Relaxed surfaces of CdCaIn4Se4S4 (F-43m)

Miller indices refer to the conventional cell with roughly a = 11.3 Å. A slab's termination, or an adsorbate's site, needn't be the most stable one. Unless it was free, the lattice is the bulk crystal's, which may come from another functional.

A (110) slab (3 Ca, 3 Cd, 12 In, 12 S and 12 Se atoms), relaxed in r2SCAN+rVV10 with the first 14 atoms held:
42
Lattice="7.9679 0 0 0 11.2683 0 0 0 25.1725" pbc="T T F"
In 1.948 1.44 11.494
In 6.02 1.44 11.494
S 1.827 4.109 11.494
S 6.141 4.109 11.494
Cd 3.984 5.634 11.494
Ca 0 8.451 11.494
Se 2.185 9.996 11.494
Se 5.783 9.996 11.494
Se 3.984 1.272 13.293
S 0 1.525 13.321
In 0 4.194 13.442
In 3.984 9.829 13.53
Se 0 6.906 13.679
S 3.984 7.159 13.651
Se 1.055 4.72 7.057
Se 5.263 4.535 7.219
S 5.308 9.449 7.454
S 1.579 9.509 7.655
In 5.326 7.006 7.93
In 1.32 7.099 7.994
Cd 7.384 10.509 8.497
Ca 2.988 3.946 8.931
In 7.168 4.026 9.046
Se 3.947 1.368 9.447
In 3.739 9.986 9.414
S 7.827 1.529 9.544
S 3.377 7.049 9.515
Se 7.275 6.706 9.594
Se 5.848 4.234 15.191
S 1.999 9.726 15.211
Se 2.067 4.21 15.251
S 5.893 9.789 15.3
In 2.026 7.022 15.521
In 5.926 7.158 15.534
Ca 1.686 1.243 15.701
Cd 5.61 1.802 16.466
In 7.942 4.31 16.86
In 3.94 9.758 16.881
S 3.945 7.295 17.256
Se 7.944 6.845 17.396
S 7.814 2.007 17.641
Se 3.665 0.818 17.84

A (310) slab (6 Ca, 6 Cd, 24 In, 24 S and 24 Se atoms), relaxed in r2SCAN+rVV10 with the first 34 atoms held:
84
Lattice="11.2683 0 0 0 17.8167 0 0 0 25.8824" pbc="T T F"
In 9.829 7.166 11.14
S 7.159 7.274 11.086
Se 6.906 16.207 11.073
Se 1.272 6.954 11.246
S 1.525 15.888 11.233
In 4.194 15.996 11.179
Se 4.362 0.805 11.878
S 9.743 9.725 11.903
In 7.074 9.779 12.011
In 7.074 0.911 12.09
Cd 5.634 5.345 12.05
Ca 8.451 14.253 12.05
S 9.743 0.965 12.198
Se 4.362 9.885 12.223
Se 1.272 3.736 12.855
In 4.194 12.511 12.921
S 1.525 12.619 12.867
S 7.159 3.416 13.015
In 9.829 3.524 12.961
Se 6.906 12.299 13.027
Se 9.996 6.15 13.66
S 4.109 15.071 13.685
Ca 2.817 1.782 13.832
Cd 0 10.69 13.832
In 1.44 15.124 13.793
In 1.44 6.256 13.872
S 4.109 6.31 13.979
Se 9.996 15.23 14.004
S 7.159 0.147 14.649
Se 6.906 9.081 14.637
In 9.829 0.04 14.703
In 4.194 8.869 14.743
S 1.525 8.761 14.797
Se 1.272 17.644 14.809
Se 6.886 5.149 7.373
S 1.993 5.38 7.569
Se 4.85 8.196 8.009
Ca 8.878 3.018 8.131
In 4.362 5.631 8.091
S 9.456 0.192 8.181
Se 4.567 17.197 8.344
In 7.288 7.474 8.557
S 9.694 8.146 8.669
In 7.118 17.605 8.818
Se 1.215 11.099 9.003
S 1.521 1.988 9.244
S 7.305 10.541 9.44
In 4.002 1.767 9.498
In 9.91 10.669 9.568
Se 6.725 2.235 9.691
In 1.379 4.559 9.838
Se 9.815 13.393 9.757
Ca 2.852 8.941 9.927
Cd 6.148 12.496 10.124
Cd 11.2 0.196 10.164
S 4.025 4.375 10.316
Se 9.954 4.48 10.291
S 3.999 13.55 10.413
In 1.063 13.297 10.478
In 6.697 2.738 15.404
S 9.633 2.485 15.47
Se 4.32 11.555 15.591
S 9.659 11.66 15.566
Cd 5.566 15.839 15.718
Cd 0.514 3.539 15.758
Ca 8.486 7.094 15.955
In 7.013 11.476 16.045
Se 4.181 2.642 16.125
Se 1.091 13.8 16.191
In 4.276 5.366 16.314
S 1.671 5.494 16.442
In 9.636 14.268 16.384
S 7.155 14.047 16.638
Se 6.849 4.936 16.88
In 1.484 16.247 17.065
S 4.06 7.889 17.213
In 1.654 8.561 17.325
Se 10.201 16.655 17.538
S 3.822 15.843 17.701
In 9.996 10.404 17.791
Ca 3.244 13.017 17.751
Se 10.484 7.839 17.874
S 7.627 10.655 18.313
Se 1.252 10.886 18.509

A (100) slab (4 Ca, 4 Cd, 16 In, 16 S and 16 Se atoms), relaxed in r2SCAN+rVV10 with the first 26 atoms held:
56
Lattice="7.9679 0 0 0 15.9358 0 0 0 26.2883" pbc="T T F"
S 1.827 3.984 11.619
S 6.141 3.984 11.619
S 1.827 11.952 11.619
S 6.141 11.952 11.619
In 0 2.036 11.704
In 0 5.932 11.704
In 0 10.004 11.704
In 0 13.9 11.704
Se 1.799 0 11.872
Se 6.169 0 11.872
Se 1.799 7.968 11.872
Se 6.169 7.968 11.872
Cd 3.984 3.984 13.144
Cd 3.984 11.952 13.144
Se 0 1.799 14.416
Se 0 6.169 14.416
Se 0 9.767 14.416
Se 0 14.136 14.416
In 2.036 0 14.584
In 5.932 0 14.584
In 2.036 7.968 14.584
In 5.932 7.968 14.584
S 3.984 1.827 14.669
S 3.984 6.141 14.669
S 3.984 9.795 14.669
S 3.984 14.109 14.669
Se 3.984 5.855 8.302
Se 3.984 10.081 8.302
Se 3.984 2.308 8.467
Se 3.984 13.628 8.467
Cd 0 0 8.734
S 0 2.308 9.02
S 0 13.628 9.02
In 2.136 4.153 9.098
In 5.832 4.153 9.098
S 0 5.636 9.05
S 0 10.3 9.05
In 2.136 11.783 9.098
In 5.832 11.783 9.098
Ca 3.984 0 10.069
Ca 3.984 7.968 10.114
Ca 0 4.08 16.213
Ca 0 11.855 16.213
In 3.984 2.395 17.136
In 3.984 13.54 17.136
In 3.984 6.087 17.217
S 2.192 7.968 17.219
S 5.776 7.968 17.219
In 3.984 9.849 17.217
S 2.355 0 17.254
S 5.613 0 17.254
Cd 0 0 17.494
Se 2.201 4.075 17.926
Se 5.767 4.075 17.926
Se 2.201 11.86 17.926
Se 5.767 11.86 17.926

A (210) slab (5 Ca, 5 Cd, 20 In, 20 S and 20 Se atoms), relaxed in r2SCAN+rVV10 with the first 29 atoms held:
70
Lattice="11.2683 0 0 -5.6341 12.5983 0 0 0 29.2437" pbc="T T F"
Ca 2.817 1.26 12.102
Se -1.272 5.608 12.549
In 4.194 12.01 12.718
S 1.525 12.125 12.68
In 1.44 5.683 12.774
Se -4.362 11.786 12.793
S 4.109 5.721 12.888
Cd 0 10.079 13.362
S 9.743 1.838 13.836
Se 6.906 8.372 13.931
In 7.074 1.876 13.95
S 1.525 8.033 14.044
In 4.194 8.147 14.006
Se 4.362 1.951 14.175
Ca -2.817 6.299 14.622
Se 4.362 10.648 15.069
In 4.194 4.451 15.238
S 1.525 4.566 15.2
Se 6.906 4.227 15.313
In -4.194 10.723 15.294
S -1.525 10.761 15.408
Cd 0 2.52 15.882
S 4.109 6.877 16.355
In 4.194 0.588 16.526
Se 6.906 0.813 16.451
In 1.44 6.915 16.47
S 1.525 0.474 16.564
Se -1.272 6.99 16.694
Ca 2.817 11.338 17.142
Se 4.891 9.242 7.215
S -1.633 8.568 7.958
In 7.192 8.765 8.199
Se 1.414 10.939 8.57
Cd 4.801 11.222 9.029
Ca 2.814 8.561 9.118
In -1.151 10.785 9.268
S -3.919 10.962 9.388
Se 4.563 0.769 9.756
Se 1.149 6.655 10.139
S 7.311 7.103 10.233
In 7.072 0.355 10.307
S 9.623 0.641 10.293
In -1.306 7.305 10.358
Se 1.215 3.336 11.213
S 7.38 3.004 11.439
Se 4.281 9.492 11.396
In 7.019 9.471 11.529
S -1.537 9.551 11.491
In -1.281 3.071 11.698
Cd 6.258 5.218 11.693
S 9.656 3.011 17.649
S -4.013 9.532 17.616
In -1.343 9.606 17.639
Se 4.24 3.134 17.685
Cd 6.217 7.31 17.678
In 6.926 3.078 17.895
Se 1.214 9.221 17.933
In -1.183 5.217 18.845
S 7.378 5.476 18.836
Se 1.361 5.61 18.848
S -1.672 11.88 18.832
In -4.165 12.371 19.02
Se 4.578 11.82 19.364
In 9.915 1.827 19.964
S 7.295 1.807 20.06
Ca 3.113 3.87 20.284
Se 1.219 1.751 20.674
In 7.191 4.114 21.147
S -1.581 4.235 21.185
Se 5.058 4.772 22.136
